Relaxed point defects in Mg2Cd2Te3Se (C2)

Each is one defect in a periodic cell, named by the atoms that it adds and removes. Nearby atoms may have rearranged, and its site needn't be the most stable one. Unless it was free, the lattice is the bulk crystal's, which may come from another functional.

One Se vacancy (Cd16Mg16Se7Te24), relaxed in r2SCAN+rVV10:
63
Lattice="0 -12.7174 0 11.3666 0 5.7147 -5.6999 19.076 11.3579" pbc="T T T"
Te 2.851 -7.925 1.442
Te 2.824 -1.506 1.502
Mg 0.728 -6.353 2.135
Mg 0.605 0.035 2.168
Se -1.425 -1.44 2.839
Se 5.701 -11.008 2.879
Se 5.698 -4.669 2.867
Mg 3.649 -9.589 3.54
Mg 3.69 -3.19 3.535
Te 1.433 -4.704 4.223
Te 1.326 1.773 4.2
Cd -0.945 3.648 4.222
Te 8.648 -7.964 4.527
Cd 6.439 -6.27 4.895
Cd -0.723 -3.004 4.886
Cd 6.438 0.201 4.979
Te -2.751 1.724 5.616
Te 4.258 -7.909 5.697
Te 11.344 -4.756 5.727
Te 4.258 -1.499 5.697
Te -2.827 7.962 5.666
Te 11.268 -10.994 5.778
Cd 2.079 0.201 6.414
Cd 9.24 -3.004 6.507
Cd 2.078 6.447 6.498
Te -0.131 4.753 6.867
Cd 9.462 -9.07 7.172
Te 7.084 -4.704 7.171
Te -0.027 -1.516 7.172
Te 7.191 1.773 7.194
Mg -2.26 0.028 7.794
Mg -2.231 6.282 7.844
Mg 4.826 -3.19 7.858
Mg 4.867 3.128 7.854
Se 2.816 1.709 8.515
Se 2.818 8.049 8.527
Se -4.258 11.25 8.484
Se -4.292 4.891 8.553
Mg 0.764 3.191 9.028
Mg 7.912 0.035 9.225
Mg 0.826 9.531 9.239
Mg 7.788 6.364 9.258
Te 5.692 -1.506 9.891
Te -1.413 1.669 9.878
Te -1.406 7.999 9.875
Te 5.665 4.793 9.952
Cd -3.615 9.623 10.535
Cd 3.515 0.151 10.589
Cd 3.511 6.51 10.615
Cd -3.57 16.042 10.607
Te 1.377 4.777 11.287
Te 1.44 11.135 11.464
Cd 6.386 9.683 12.145
Cd -0.695 12.868 12.136
Cd 6.432 3.264 12.217
Cd -0.698 6.509 12.162
Te 4.229 8.028 12.874
Te 4.223 14.358 12.877
Mg 1.991 15.89 13.513
Mg 2.053 9.55 13.724
Mg 5.048 12.641 14.907
Mg 5.077 6.387 14.957
Te 2.844 17.56 15.579
